Relaxed crystal structures

ScSbSe3 (R3m), relaxed in rev-vdW-DF2:
{"group": "R3m", "cell": {"a": 3.941, "c": 28.371}, "sites": [["Sc", "3a", 0, 0, 0], ["Sb", "3a", 0, 0, 0.2019], ["Se", "3a", 0, 0, 0.3808], ["Se", "3a", 0, 0, 0.6079], ["Se", "3a", 0, 0, 0.8132]]}

DyBiSe3 (R3m), relaxed in rev-vdW-DF2:
{"group": "R3m", "cell": {"a": 4.124, "c": 28.975}, "sites": [["Dy", "3a", 0, 0, 0], ["Bi", "3a", 0, 0, 0.2003], ["Se", "3a", 0, 0, 0.3823], ["Se", "3a", 0, 0, 0.6051], ["Se", "3a", 0, 0, 0.8131]]}

BiScSe3 (R3m), relaxed in rev-vdW-DF2:
{"group": "R3m", "cell": {"a": 3.992, "c": 28.662}, "sites": [["Sc", "3a", 0, 0, 0], ["Bi", "3a", 0, 0, 0.2014], ["Se", "3a", 0, 0, 0.3792], ["Se", "3a", 0, 0, 0.6089], ["Se", "3a", 0, 0, 0.8113]]}

YSbSe3 (R3m), relaxed in rev-vdW-DF2:
{"group": "R3m", "cell": {"a": 4.078, "c": 28.699}, "sites": [["Y", "3a", 0, 0, 0], ["Sb", "3a", 0, 0, 0.2005], ["Se", "3a", 0, 0, 0.384], ["Se", "3a", 0, 0, 0.604], ["Se", "3a", 0, 0, 0.8147]]}

YSbSe3 (R3m), relaxed in r2SCAN+rVV10:
{"group": "R3m", "cell": {"a": 4.077, "c": 28.836}, "sites": [["Y", "3a", 0, 0, 0], ["Sb", "3a", 0, 0, 0.2015], ["Se", "3a", 0, 0, 0.3831], ["Se", "3a", 0, 0, 0.6039], ["Se", "3a", 0, 0, 0.8169]]}

BiInSe3 (P-3m1), no spin, relaxed in rev-vdW-DF2:
{"group": "P-3m1", "cell": {"a": 4.076, "c": 19.358}, "sites": [["In", "2d", "1/3", "2/3", 0.8549], ["Bi", "2d", "1/3", "2/3", 0.3406], ["Se", "2d", "1/3", "2/3", 0.0772], ["Se", "2c", 0, 0, 0.2381], ["Se", "2d", "1/3", "2/3", 0.5758]]}

BiInSe3 (R-3m), no spin, relaxed in rev-vdW-DF2:
{"group": "R-3m", "cell": {"a": 4.085, "c": 56.778}, "sites": [["In", "6c", 0, 0, 0.0481], ["Bi", "6c", 0, 0, 0.448], ["Se", "6c", 0, 0, 0.3583], ["Se", "6c", 0, 0, 0.7464], ["Se", "6c", 0, 0, 0.1431]]}
